Relaxed structures: SrSnO3/Sr0.5Ca0.5Zr0.5Hf0.5O3 on SrSn0.75Ti0.25O3(001)

Each layer is strained to the substrate's lattice, and an alloy is one ordered cell. In a superlattice, the layers' middles were held while the interfaces relaxed.

Bulk SrSnO3, strained in its (001) plane, started from a⁻a⁻c⁺ tilts (SrSnO3), relaxed in r2SCAN:
{"group": "Pnma", "cell": {"a": 5.673, "b": 8.148, "c": 5.673}, "sites": [["O", "4c", 0.012, 0.25, 0.0635], ["O", "8d", 0.2134, 0.0337, 0.7132], ["Sn", "4a", 0, 0, 0], ["Sr", "4c", 0.0269, 0.75, 0.4947]]}

Bulk SrSnO3, strained in its (001) plane, started from a⁻a⁻c⁻ tilts (SrSnO3), relaxed in r2SCAN:
{"group": "C2/c", "cell": {"a": 9.931, "b": 5.673, "c": 5.673, "beta": 124.36}, "sites": [["O", "4e", 0, 0.2878, 0.25], ["O", "8f", 0.2334, 0.0478, 0.1857], ["Sn", "4d", 0.25, 0.25, 0.5], ["Sr", "4e", 0, 0.2546, 0.75]]}

A superlattice of the two layers (6 Ca, 5 Hf, 72 O, 13 Sn, 18 Sr and 6 Zr atoms), relaxed in r2SCAN:
120
Lattice="5.673 0 0 0 5.673 0 -0.0013 0.0031 48.9408" pbc="T T T"
Zr 0.013 0.008 0.02
Sn 2.834 2.842 0.024
O 4.024 1.213 0.281
O 4.508 3.989 0.395
Ca 5.651 2.628 2.029
O 2.329 2.884 2.039
Sr 2.867 5.491 2.03
O 0.392 0.245 2.062
O 4.561 3.959 3.652
O 3.971 1.126 3.828
Zr 2.84 2.84 4.085
Hf 5.67 5.669 4.091
O 1.698 4.542 4.351
O 1.12 1.704 4.51
Sr 2.8 0.199 6.127
O 3.352 2.811 6.133
Ca 0.019 3.037 6.12
O 5.265 5.403 6.12
O 1.134 1.715 7.731
O 1.707 4.534 7.908
Zr 0 0.001 8.167
Hf 2.836 2.838 8.167
O 3.965 1.141 8.427
O 4.538 3.96 8.603
O 0.403 0.271 10.218
Ca 5.656 2.637 10.21
O 2.321 2.862 10.2
Sr 2.871 5.479 10.209
O 4.551 3.97 11.816
O 3.975 1.133 11.993
Hf -0.001 0.002 12.251
Zr 2.836 2.838 12.251
O 1.697 4.543 12.509
O 1.12 1.706 12.686
Sr 2.801 0.197 14.293
O 3.35 2.814 14.302
Ca 0.016 3.039 14.292
O 5.268 5.406 14.284
O 1.135 1.717 15.899
O 1.705 4.538 16.079
Zr 5.671 0.007 16.338
Hf 2.835 2.842 16.337
O 3.962 1.144 16.593
O 4.536 3.965 16.781
O 0.398 0.281 18.394
Ca 5.65 2.651 18.404
O 2.322 2.869 18.374
Sr 2.87 5.486 18.384
O 4.548 3.988 20.018
O 3.971 1.149 20.162
Hf 0.001 0.02 20.426
Zr 2.824 2.845 20.423
O 1.708 4.572 20.667
O 1.1 1.741 20.852
Sr 2.8 0.184 22.488
O 3.325 2.8 22.479
Ca 0.017 3.057 22.51
O 5.287 5.455 22.464
O 1.158 1.663 24.113
O 1.614 4.452 24.193
Sn 2.838 2.836 24.481
Sn 5.658 5.67 24.48
O 4.01 1.181 24.77
O 4.462 4.039 24.822
O 0.378 0.093 26.517
Sr 5.638 2.674 26.527
O 2.457 2.881 26.521
Sr 2.873 5.498 26.538
O 4.047 1.208 28.291
O 4.46 4.047 28.281
Sn 2.833 2.829 28.562
Sn 0.002 5.671 28.561
O 1.626 4.458 28.834
O 1.211 1.619 28.856
Sr 2.805 0.151 30.604
O 3.195 2.772 30.603
Sr 0.028 2.99 30.607
O 5.313 5.601 30.603
O 1.208 1.629 32.37
O 1.626 4.465 32.37
Sn -0.001 0.003 32.645
Sn 2.835 2.84 32.645
O 4.044 1.214 32.92
O 4.462 4.05 32.92
O 0.359 0.071 34.682
Sr 5.642 2.687 34.682
O 2.475 2.908 34.682
Sr 2.865 5.523 34.682
O 4.044 1.214 36.444
O 4.462 4.05 36.444
Sn -0.001 0.003 36.719
Sn 2.835 2.84 36.719
O 1.208 1.629 36.994
O 1.626 4.465 36.994
Sr 2.805 0.156 38.756
O 3.196 2.771 38.756
Sr 0.028 2.992 38.756
O 5.311 5.608 38.756
O 1.209 1.629 40.513
O 1.625 4.465 40.517
Sn -0.001 0.004 40.791
Sn 2.835 2.841 40.793
O 4.046 1.216 41.066
O 4.462 4.053 41.066
O 0.364 0.079 42.826
Sr 5.643 2.687 42.821
O 2.47 2.906 42.828
Sr 2.867 5.526 42.827
O 4.049 1.223 44.588
O 4.459 4.057 44.562
Sn 5.669 0.003 44.858
Sn 2.84 2.847 44.867
O 1.622 4.464 45.141
O 1.221 1.622 45.15
Sr 2.805 0.179 46.882
O 3.222 2.8 46.906
Sr 0.036 2.992 46.883
O 5.315 5.591 46.89
O 1.207 1.664 48.627
O 1.686 4.504 48.691
